Relaxed structures: Fm-3m NaI(110) on R-3m Ba3V2O8(01-12)

3 cells of NaI(110) on 2 of Ba3V2O8(01-12), with [1-1-2] along [01-1-1]; the film is strained by +4.1% and +0.2% in the plane and −1.5% along its normal. The learned potential PET-MAD placed the film on the substrate, for up to three pairs of terminations. DFT then relaxed up to 6 Å on each side of the interface, with the rest of the substrate held and the rest of the film rigid, and the same atoms of each slab alone.

The strained slab of Fm-3m NaI(110) alone (24 I and 24 Na atoms), relaxed in r2SCAN+rVV10:
48
Lattice="0 7.8337 0 -11.5015 0 0 0 0 28.8" pbc="T T F"
I -9.842 1.173 6.62
I -2.174 3.785 6.62
I -6.008 6.396 6.62
Na -4.095 1.173 6.9
Na -7.928 3.784 6.9
Na -0.261 6.396 6.9
Na -0.256 2.477 8.745
Na -4.09 5.089 8.745
Na -7.923 7.7 8.745
I -6.008 2.48 8.902
I -9.842 5.092 8.902
I -2.174 7.703 8.902
I -9.842 1.169 11.066
Na -4.093 1.168 11.114
Na -7.927 3.779 11.114
I -2.175 3.781 11.066
I -6.008 6.392 11.066
Na -0.26 6.39 11.114
I -6.009 2.472 13.282
Na -0.258 2.472 13.282
I -9.843 5.083 13.282
Na -4.092 5.083 13.282
Na -7.926 7.694 13.282
I -2.175 7.694 13.282
I -9.843 1.166 15.504
Na -4.092 1.166 15.504
Na -7.926 3.777 15.504
I -2.175 3.777 15.504
I -6.009 6.388 15.504
Na -0.258 6.388 15.504
I -6.009 2.472 17.726
Na -0.258 2.472 17.726
I -9.843 5.083 17.726
Na -4.092 5.083 17.726
Na -7.926 7.694 17.726
I -2.175 7.694 17.726
I -9.841 1.172 19.917
I -2.173 3.783 19.917
I -6.007 6.395 19.917
Na -4.085 1.173 20.047
Na -7.919 3.784 20.047
Na -0.252 6.395 20.047
Na -0.258 2.48 21.919
Na -4.092 5.091 21.919
Na -7.926 7.702 21.919
I -6.007 2.477 22.18
I -9.841 5.088 22.18
I -2.173 7.699 22.18
